Relaxed structures: amorphous Hf50Y39Si11 oxide

A learned potential made each cell by melting and quenching, and DFT then relaxed it at 0 K.

A cell of the glass, with its volume free (Hf18O65Si4Y14), relaxed in r2SCAN+rVV10:
101
Lattice="10.9527 0 0 0 10.9527 0 0 0 10.9527" pbc="T T T"
O 9.78 1.399 0.02
Hf 10.244 7.901 0.09
Si 7.434 6.255 0.197
O 0.789 3.516 0.406
O 6.339 9.921 0.44
O 9.022 9.387 0.468
Y 9.393 3.594 0.726
O 4.092 8.067 0.73
O 4.207 2.227 0.884
O 3.26 4.824 0.861
O 2.849 10.796 1.018
Y 2.109 8.727 1.191
Y 0.609 0.94 1.257
Hf 1.291 5.345 1.326
O 10.219 5.773 1.306
O 7.652 6.96 1.627
O 5.585 4.507 1.667
Hf 4.483 6.344 1.762
O 7.83 0.607 2.032
O 10.935 8.27 2.219
Hf 3.498 3.398 2.446
O 2.499 6.752 2.365
Y 6.953 9.21 2.465
O 10.386 2.344 2.566
O 8.204 4.111 2.567
O 2.167 1.789 2.915
O 1.653 4.234 2.992
Y 3.613 0.039 3.108
O 5.473 7.514 3.137
O 10.322 10.74 3.101
Y 8.911 6.153 3.209
O 2.306 9.348 3.251
Hf 6.366 3.962 3.417
Si 10.232 9.155 3.456
Hf 8.822 1.305 3.591
O 4.845 2.456 3.615
O 4.358 5.147 3.643
O 8.747 8.502 3.613
O 5.645 10.444 3.622
Hf 0.734 2.757 4.157
Y 1.805 7.528 4.265
O 7.297 2.483 4.448
O 10.786 6.02 4.375
O 7.003 5.414 4.678
O 0.035 8.843 4.928
O 9.799 2.601 5.036
Hf 5.124 6.671 4.96
O 8.3 0.131 5.239
Y 5.85 0.982 5.165
O 3.583 0.098 5.379
O 1.05 1.126 5.465
O 3.524 7.787 5.505
O 1.11 4.065 5.633
Si 0.189 5.34 5.811
Si 2.512 1.04 6.179
O 3.135 2.505 6.268
Y 7.879 3.829 6.26
O 6.027 7.777 6.4
Y 9.858 1.089 6.62
O 4.703 5.377 6.557
O 1.014 6.559 6.588
O 9.806 4.991 6.67
O 5.872 2.769 6.852
Hf 10.851 8.34 6.942
O 9.027 7.602 7.042
Y 3.893 9.383 7.133
O 5.835 10.797 7.093
Y 7.557 9.284 7.21
Hf 4.133 3.665 7.539
O 2.486 0.286 7.623
O 8.251 2.168 7.588
O 10.281 10.109 7.683
O 7.419 5.353 7.913
O 1.681 8.87 7.918
Hf 5.701 6.447 8.095
O 0.201 1.607 8.257
Hf 6.583 1.369 8.357
Hf 9.248 5.957 8.446
O 2.201 4.311 8.536
O 4.032 7.584 8.662
Y 2.028 6.657 8.791
O 6.624 8.17 8.825
Hf 0.925 10.67 8.846
O 10.743 7.343 8.932
O 7.778 10.748 8.924
O 4.582 2.16 9.031
O 4.87 4.844 9.036
Hf 0.805 3.163 9.344
O 10.172 4.385 9.369
O 4.221 10.203 9.43
O 1.753 1.311 10.129
O 8.6 6.918 10.191
Hf 5.302 8.714 10.231
O 6.907 1.848 10.325
Hf 3.666 0.906 10.448
O 0.608 9.654 10.603
Y 5.597 3.634 10.655
O 5.881 6.603 10.765
Hf 8.11 0.198 10.949
O 7.629 4.674 10.854
O 1.331 6.926 10.908

A cell of the glass, with its volume free (Hf18O65Si4Y14), relaxed in r2SCAN+rVV10:
101
Lattice="10.7629 0 0 0 10.7629 0 0 0 10.7629" pbc="T T T"
Y 4.185 3.509 0.341
O 4.941 8.286 0.289
Si 1.162 1.293 0.479
O 5.729 10.732 0.532
Y 0.82 4.553 0.644
O 5.267 5.507 0.631
Hf 9.393 10.694 0.624
Hf 3.604 6.892 0.95
Hf 9.419 7.053 0.895
O 10.43 8.838 0.865
O 6.298 2.905 1.083
Y 8.502 3.02 1.079
Hf 3.708 10.273 1.133
O 10.734 2.203 1.183
O 7.291 6.963 1.218
O 2.393 8.569 1.314
O 4.22 1.549 1.441
O 2.792 5.048 1.406
Hf 6.553 8.984 1.357
O 7.772 0.869 1.511
Si 5.945 1.337 1.486
O 9.565 5.069 1.552
O 1.885 0.534 1.746
O 4.849 9.368 2.545
O 9.993 10.76 2.668
O 0.903 4.162 2.875
Y 0.616 8.917 2.867
Y 6.139 5.572 2.988
O 4.108 6.697 2.987
O 9.555 7.328 2.971
O 7.576 9.365 3.017
O 6.018 1.125 3.114
Y 0.396 1.958 3.352
O 8.934 2.388 3.429
O 4.579 4.091 3.378
O 1.208 6.65 3.484
Hf 7.963 0.598 3.63
Hf 2.759 4.998 3.605
Hf 10.177 5.384 3.647
O 8.168 4.881 3.977
Y 4.67 2.212 4.543
Y 4.674 8.51 4.501
O 3.688 0.262 4.585
O 2.382 3.018 4.615
O 6.395 7.007 4.606
O 2.348 8.957 4.739
Y 8.387 8.273 4.802
O 10.423 3.571 5.048
O 7.087 1.75 5.201
O 10.621 8.848 5.171
O 1.107 0.696 5.287
Hf 8.251 3.443 5.396
Si 2.456 10.481 5.429
O 8.614 10.503 5.366
O 2.667 5.868 5.459
O 10.286 6.204 5.539
Hf 1.206 7.31 5.506
O 6.209 9.472 5.683
O 6.398 4.212 5.945
Hf 1.125 2.818 6.195
Hf 6.735 0.298 6.738
O 4.847 1.554 6.699
Y 6.393 6.328 6.731
Y 10.248 10.428 6.816
O 3.836 4.084 6.926
O 4.372 7.186 7.043
O 8.331 7.445 6.968
O 2.638 10.272 7.038
O 10.164 1.895 7.152
O 8.802 4.373 7.202
O 1.199 4.383 7.462
O 1.359 7.046 7.506
Hf 5.513 3.323 7.657
Hf 3.015 5.742 7.668
O 7.257 2.182 7.76
Y 10.1 6.001 7.824
O 8.24 10.362 7.905
O 2.026 2.068 7.994
O 5.427 10.401 8.234
Hf 3.761 0.784 8.347
O 10.293 8.777 8.508
Hf 8.959 2.774 8.61
O 5.697 5.085 8.626
Hf 8.285 8.566 8.715
Y 4.573 8.502 8.83
Si 1.597 3.377 8.914
O 6.503 7.508 8.897
O 4.622 2.359 9.259
O 2.653 4.514 9.444
O 0.035 3.645 9.451
O 8.767 6.692 9.698
O 3.054 7.099 9.65
Y 1.224 8.544 9.934
O 3.185 10.201 9.86
O 7.99 4.15 9.982
Hf 6.844 5.825 10.106
O 8.939 1.531 10.16
O 0.471 0.163 10.323
O 2.048 2.451 10.51
O 0.439 6.561 10.715
O 8.087 9.267 10.715

A cell of the glass, with its volume free (Hf18O65Si4Y14), relaxed in r2SCAN+rVV10:
101
Lattice="10.9023 0 0 0 10.9023 0 0 0 10.9023" pbc="T T T"
O 5.025 1.08 0.185
O 1.233 3.702 0.24
O 3.448 9.285 0.2
O 0.194 6.958 0.323
Hf 7.09 1.541 0.37
Hf 7.28 8.984 0.384
Y 7.002 5.069 0.744
Y 0.228 1.377 0.966
O 5.466 7.992 1.144
Hf 10.402 8.742 1.135
O 3.7 3.674 1.393
Si 2.149 3.653 1.605
Hf 4.567 10.363 1.583
Y 10.355 5.358 1.689
O 6.576 10.613 1.652
O 6.877 2.833 1.926
O 8.546 8.659 1.903
O 1.657 2.283 2.399
O 9.925 3.033 2.41
O 8.327 5.655 2.459
O 10.612 10.546 2.507
O 5.548 5.198 2.638
O 1.485 4.723 2.694
O 10.722 7.501 2.772
O 4.453 0.943 2.886
Hf 5.049 7.085 2.93
Y 4.833 3.101 3.133
O 4.833 9.3 3.329
O 3.184 7.348 3.525
Y 8.113 3.815 3.679
Y 8.643 7.448 3.797
Hf 0.338 3.14 3.871
O 1.773 9.802 3.894
Si 0.353 10.559 4.009
Y 6.179 0.055 4.144
O 10.388 5.042 4.226
Y 1.15 6.682 4.293
O 6.425 7.197 4.307
O 7.825 9.555 4.398
O 0.626 1.19 4.512
O 6.593 2.283 4.658
Hf 3.383 9.058 4.801
O 9.346 2.699 5.217
O 3.507 3.082 5.188
O 10.386 10.006 5.32
O 2.734 5.556 5.42
O 7.772 5.23 5.481
O 9.986 7.353 5.637
O 4.278 10.618 5.748
O 0.935 3.573 5.868
Si 2.498 4.074 6.016
O 1.977 8.198 6.008
O 4.557 7.838 6.122
Hf 6.347 6.482 6.231
Hf 8.433 9.873 6.221
O 6.771 0.19 6.407
Hf 7.725 2.188 6.454
Y 9.891 5.101 6.52
Y 0.22 1.338 6.695
Y 4.242 1.685 6.756
O 7.153 8.224 6.939
Hf 0.195 8.384 7.078
O 9.026 0.749 7.245
O 4.837 5.551 7.232
O 0.999 6.352 7.241
O 6.03 2.859 7.35
Hf 3.052 6.659 7.263
O 2.203 1.78 7.545
O 2.722 4.3 7.61
Y 5.332 9.486 7.573
O 8.74 3.465 7.705
O 0.664 10.364 7.708
O 9.255 9.032 7.867
O 7.129 5.79 8.133
O 9.742 6.478 8.413
O 3.612 8.417 8.468
O 4.285 0.329 8.675
Hf 5.694 4.379 8.718
O 0.233 4.315 8.798
Hf 8.109 7.434 8.859
O 0.884 8.239 8.976
Hf 1.829 3.048 9.076
O 0.053 1.868 9.195
O 4.105 2.933 9.291
Y 9.61 10.73 9.311
Hf 0.691 6.292 9.404
O 2.75 6.294 9.424
Y 2.102 10.022 9.366
O 6.054 8.47 9.459
Hf 9.423 3.31 9.554
Si 4.034 1.419 9.881
O 6.993 3.24 10.032
O 7.44 10.749 10.109
O 5.238 5.649 10.248
Hf 4.371 7.539 10.196
O 2.468 1.287 10.343
O 9.142 8.835 10.358
O 7.63 6.957 10.745
O 9.108 1.686 10.889
O 9.19 4.677 10.896
O 0.363 10.302 10.879

A cell of the glass, with its volume free (Hf18O65Si4Y14), relaxed in r2SCAN+rVV10:
101
Lattice="10.9428 0 0 0 10.9428 0 0 0 10.9428" pbc="T T T"
O 1.214 0.888 0.031
O 4.031 1.104 0.194
Y 9.319 0.801 0.36
O 7.236 2.596 0.377
Y 10.229 4.195 0.358
Hf 6.041 0.776 0.54
Hf 2.611 2.393 0.589
O 5.843 6.138 0.611
Hf 10.069 7.744 0.612
Y 5.505 4.052 0.734
O 8.767 6.032 0.849
Y 4.975 8.182 0.78
Si 0.981 10.411 0.849
O 2.122 9.562 1.621
O 9.551 2.614 1.705
O 1.012 3.647 1.846
O 7.7 0.559 1.945
O 8.756 8.564 1.875
O 10.772 10.902 1.9
O 3.542 3.774 2.032
O 5.282 10.267 1.998
O 2.195 6.03 2.161
O 2.461 1.273 2.413
O 5.757 2.348 2.392
O 10.723 7.13 2.496
Si 2.169 4.511 2.597
O 3.804 7.926 2.718
Hf 7.839 2.521 2.805
Hf 8.588 6.665 2.879
Hf 3.471 10.544 2.993
Y 0.236 1.804 3.087
O 7.87 4.667 3.054
O 6.756 7.511 3.093
Hf 1.669 7.726 3.136
Y 7.352 9.797 3.26
Y 4.376 3.032 4.071
O 5.258 5.245 4.055
O 9.15 1.767 4.166
O 2.144 4.115 4.155
Hf 5.015 7.331 4.155
O 2.342 9.414 4.25
O 3.955 0.864 4.572
O 5.299 9.331 4.577
O 6.829 3.026 4.786
O 0.718 0.854 4.864
O 8.66 6.308 4.917
O 1.412 7.013 4.933
O 8.76 9.246 4.884
Hf 6.975 5.082 5.039
O 7.019 0.422 5.16
O 3.849 6.901 5.797
O 6.449 7.125 5.789
Si 6.996 1.866 5.939
Hf 5.141 10.75 5.939
Y 9.837 0.57 5.984
Y 2.265 5.225 6.138
O 3.368 3.316 6.212
Hf 8.343 7.974 6.248
Y 2.195 1.444 6.269
Y 2.113 8.715 6.304
O 5.516 1.799 6.625
O 6.055 4.763 6.831
O 0.384 9.928 6.875
O 3.362 10.62 6.947
O 8.18 2.058 7
O 10.018 7.387 7.121
O 0.244 2.031 7.172
Hf 5.143 6.606 7.382
O 8.555 9.539 7.699
O 5.743 10.182 7.777
O 0.982 5.099 7.939
O 3.671 5.395 8.074
O 3.795 8.136 8.056
Y 4.584 3.366 8.156
O 6.806 7.349 8.365
Hf 10.476 9.301 8.542
O 2.707 1.708 8.59
Hf 10.433 6.168 8.629
O 1.26 7.907 8.596
Hf 4.139 0.193 8.992
Hf 0.573 1.858 9.071
Y 7.703 2.868 9.116
O 10.334 0.205 9.167
O 8.929 5.021 9.242
Hf 7.013 9.429 9.168
O 5.622 1.691 9.31
Si 2.724 8.362 9.272
O 6.33 4.577 9.539
O 9.337 7.78 9.633
O 2.609 9.922 9.628
O 9.734 2.545 9.921
Y 2.344 5.364 9.851
O 7.634 0.099 10.188
Hf 7.358 6.29 10.156
O 1.206 3.431 10.268
O 5.281 9.988 10.284
O 3.749 3.777 10.399
O 3.192 7.402 10.489
O 0.29 6.152 10.57
O 6.986 8.212 10.766
O 0.166 9.337 10.824

A cell of the glass, with its volume free (Hf18O65Si4Y14), relaxed in r2SCAN+rVV10:
101
Lattice="10.9531 0 0 0 10.9531 0 0 0 10.9531" pbc="T T T"
O 10.592 0.624 0.049
Hf 10.126 2.525 0.021
Si 3.658 2.642 0.009
O 9.361 9.265 0.118
O 5.582 10.054 0.074
O 5.118 1.86 0.158
O 4.093 4.324 0.199
O 10.49 6.963 0.464
Y 4.138 8.113 0.535
Hf 7.407 9.323 0.48
O 10.172 4.415 0.922
O 8.342 2.248 1.163
O 6.924 4.338 1.233
O 1.739 5.889 1.344
O 2.026 8.739 1.315
O 6.969 7.669 1.374
O 2.943 2.756 1.525
Y 8.499 5.966 1.484
Y 5.293 0.374 1.953
O 0.16 2.181 1.959
Y 9.911 0.069 2.113
Hf 3.298 4.831 2.11
O 4.414 6.465 2.062
Hf 0.608 7.519 2.113
O 7.562 10.595 2.083
Si 7.506 3.199 2.25
O 3.221 0.292 2.368
O 4.62 9.133 2.37
O 9.772 8.696 2.856
Hf 1.888 1.628 2.983
O 0.922 10.754 2.961
O 6.438 2.294 3.088
Y 10.568 3.874 3.275
O 8.359 4.108 3.305
O 10.741 6.102 3.345
O 1.793 3.91 3.428
Y 5.82 7.603 3.357
Hf 2.865 9.483 3.489
O 8.08 6.762 3.686
O 1.454 7.999 3.89
O 9.363 1.301 4.052
O 3.993 4.692 4.087
Si 8.83 8.187 4.075
O 5.301 10.804 4.176
Y 7.339 0.37 4.409
O 7.553 9.076 4.588
O 3.535 2.074 4.741
O 4.052 7.915 4.677
O 0.709 2.22 4.777
Y 5.636 3.53 5.022
O 6.071 5.853 5.055
Hf 0.479 6.829 5.249
O 2.734 10.354 5.237
Si 10.381 1.343 5.349
Hf 2.423 3.615 5.416
O 9.592 7.793 5.453
Hf 8.078 5.733 5.634
Hf 4.095 6.198 5.627
O 2.066 5.69 5.68
O 10.113 5.209 5.837
O 10.789 10.812 5.773
Hf 4.328 0.35 5.865
O 6.141 1.687 5.987
O 7.616 3.917 6.352
O 8.104 0.165 6.511
O 9.746 2.205 6.593
O 4.086 4.198 6.646
O 1.168 8.138 6.709
Y 7.379 9.179 7.1
O 1.38 3.29 7.167
O 7.533 6.823 7.214
O 5.348 10.081 7.229
Hf 7.717 1.952 7.273
Hf 0.16 9.74 7.372
O 3.468 1.07 7.589
O 4.271 6.661 7.559
Y 10.337 4.061 7.765
O 9.409 9.041 7.979
Y 2.559 7.808 8.401
O 0.918 0.254 8.508
Hf 1.998 1.946 8.534
O 6.643 1.399 8.841
O 6.127 4.625 8.911
O 10.549 5.986 8.944
Hf 4.109 5.017 8.955
Hf 6.712 6.594 9.097
Y 4.795 0.11 9.198
O 8.895 2.926 9.241
O 3.541 3.094 9.282
O 0.629 8.638 9.326
O 7.292 8.571 9.375
O 2.316 5.904 9.471
Hf 9.663 7.86 9.643
O 3.288 9.362 9.694
O 0.64 3.4 9.787
O 4.934 6.729 9.978
O 8.251 6.267 10.236
Y 6.831 3.087 10.268
O 2.718 1.221 10.424
Hf 0.641 5.382 10.566
Y 1.431 10.294 10.644

A cell of the glass, with its volume free (Hf18O65Si4Y14), relaxed in r2SCAN+rVV10:
101
Lattice="10.8312 0 0 0 10.8312 0 0 0 10.8312" pbc="T T T"
O 4.49 2.149 0.186
O 5.052 7.757 0.151
Y 6.261 5.937 0.338
O 9.976 9.002 0.353
Y 9.611 6.686 0.52
O 2.493 8.76 0.506
O 2.091 1.078 0.626
Hf 8.719 10.483 0.873
O 10.399 1.051 0.974
O 2.321 3.673 1.089
Si 2.867 5.194 1.185
O 7.645 1.379 1.363
Y 9.379 3.178 1.355
O 7.261 4.032 1.38
O 4.4 5.262 1.721
Y 5.304 9.239 1.819
O 7.477 9.307 1.796
O 3.885 0.102 1.876
Hf 3.464 2.153 1.932
O 7.792 6.761 2.133
O 2.015 6.101 2.251
Hf 1.821 8.258 2.396
O 10.566 7.572 2.504
O 9.68 4.899 2.598
O 3.766 8.216 2.977
O 9.407 10.287 3.017
Hf 7.662 4.996 3.209
Hf 8.655 8.319 3.228
O 4.916 2.14 3.279
Hf 0.254 0.684 3.383
O 1.548 9.95 3.377
O 2.015 1.825 3.475
O 9.635 2.117 3.531
Y 7.289 0.993 3.64
Y 3.945 6.182 3.845
O 5.845 10.127 3.795
O 7.482 3.12 4.081
O 5.921 5.355 4.058
Y 3.744 0.08 4.206
Y 0.082 6.02 4.262
O 1.907 7.335 4.599
O 3.402 4.203 4.702
O 7.31 8.058 4.724
O 0.37 3.9 4.946
O 9.821 8.026 4.93
O 8.815 5.181 5.019
Y 5.506 3.405 5.112
O 0.13 0.644 5.335
Hf 2.078 2.969 5.331
Hf 9.297 3.186 5.321
O 5.587 1.025 5.568
O 8.121 10.667 5.606
Hf 6.275 9.55 5.733
O 4.107 9.415 5.853
O 2.963 1.148 6.026
Hf 9.983 9.714 6.018
O 4.106 6.733 6.109
Hf 2.565 8.188 6.261
O 7.532 2.768 6.566
Y 8.402 6.706 6.593
O 10.796 6.387 6.727
O 6.26 5.36 6.794
O 1.085 9.426 6.793
O 6.329 7.893 7.129
O 10 2.569 7.159
Si 5.3 6.612 7.177
O 1.918 3.074 7.294
O 4.794 3.173 7.282
Hf 4.713 1.14 7.402
Y 1.158 0.936 7.549
O 9.025 8.598 7.505
O 6.196 10.437 7.633
O 9.997 0.002 7.788
Y 8.056 0.955 7.833
Hf 6.725 3.839 8.082
O 8.52 4.946 8.069
O 2.187 7.143 8.052
Si 0.697 6.411 8.153
O 0.864 4.91 8.73
O 4.839 6.588 8.721
O 6.174 1.825 8.839
O 3.19 1.185 8.858
Hf 9.937 3.779 8.861
O 3.842 9.352 9.001
Y 2.669 3.543 9.231
Hf 10.054 9.254 9.161
O 10.769 7.307 9.31
Y 6.385 8.865 9.317
O 0.615 2.33 9.644
O 8.369 2.622 9.637
O 8.279 10.288 9.718
O 0.806 10.575 9.669
Hf 3.353 7.604 9.84
O 5.976 4.206 9.913
O 7.744 7.215 10.154
O 2.809 5.695 10.465
Hf 3.62 10.785 10.487
Si 0.728 1.044 10.639
O 9.899 4.64 10.699
O 5.576 10.472 10.719
Hf 6.461 2.403 10.793
